Computed properties of AuNO2F6 (P2/m)

The starting structure is a guess, made by putting other elements into another crystal's structure, and relaxing or resizing it with learned potentials.

We optimised the atoms and lattice with plane-wave r2SCAN+D3(BJ) in our DFT code, keeping the symmetry. For comparison we relaxed it with the hybrid HSE06+D3(BJ) (our DFT code) and rVV10 (our DFT code).

Computing times, on virtual CPUs of a shared AMD EPYC server
Method | k-points | One run
r2SCAN+D3(BJ) (our DFT code) | 5×5×4 | 40 s on 1 CPU
r2SCAN+D3(BJ) (VASP) | 5×5×4 | not given
rVV10 (our DFT code) | 5×5×4 | 29 s on 1 CPU
r2SCAN+D4 (VASP) | 5×5×4 | not given
TASK (VASP) | 5×5×4 | not given
B3LYP (our DFT code) | 3×3×3 | 36 s on 1 CPU
HSE06+D3(BJ) (our DFT code) | 4×4×3 | 51 s on 1 CPU
One run is the wall time to compute the 10-atom cell from scratch, at fixed geometry with those k-points, plus any analysis of its bands, orbitals and charges, which differs between methods. Semilocal runs correct the energies, forces and stresses of HSE06+D3(BJ) (our DFT code) for a coarse k-mesh, and a single run's time leaves them out.

HSE06+D3(BJ) (our DFT code): In tests on layered crystals, this functional made a layer's own lattice about 1% too small, and put the layers about 3% too close. The HSE06+D3(BJ) k-mesh is coarse, which can put its gap about 0.05 eV off.

The crystal is monoclinic (P2/m). Its primitive cell in POSCAR format:
AuNO2F6
1.0
4.7956 0.0484 0.0203
-0.1663 4.8777 0.016
-0.0231 -0.0189 5.5193
N O F Au
1 2 6 1
Direct
0.5 0.5 0.5
0.3215 0.3494 0.5
0.6785 0.6506 0.5
0.2161 0.8385 0.25
0.7839 0.1615 0.75
0.2161 0.8385 0.75
0.7839 0.1615 0.25
0.2484 0.3114 0
0.7516 0.6886 0
0 0 0

Au has 6 F at 1.91 Å.

Property | r2SCAN+D3(BJ) | HSE06+D3(BJ) | rVV10
Band gap (eV) | 2.48 | 4.34 | 1.73
Formation energy (eV/atom) | −0.888 | −0.719 | −0.873
Volume per atom (Å³) | 12.92 | 13.84 | 13.13
Bulk modulus (GPa) | n/a | 15 | 22
Harmonic-mean electron mass (m_e) | n/a | n/a | 2.045
Shear modulus (GPa) | n/a | 7 | 6

In r2SCAN+D3(BJ) the gap is indirect; the valence edge is mainly F p and Au d; the conduction edge is mainly F p and Au d. In VASP, r2SCAN+D3(BJ) gives a band gap of 2.26 eV and a volume per atom of 12.61 Å³. TASK in the program GPAW has no result, as it didn't converge within the allowed steps.

At 0 K, r2SCAN+D3(BJ) finds no imaginary vibration at the zone centre, though local-orbital PBEsol+D3(BJ) in the program SIESTA finds it unstable against strain.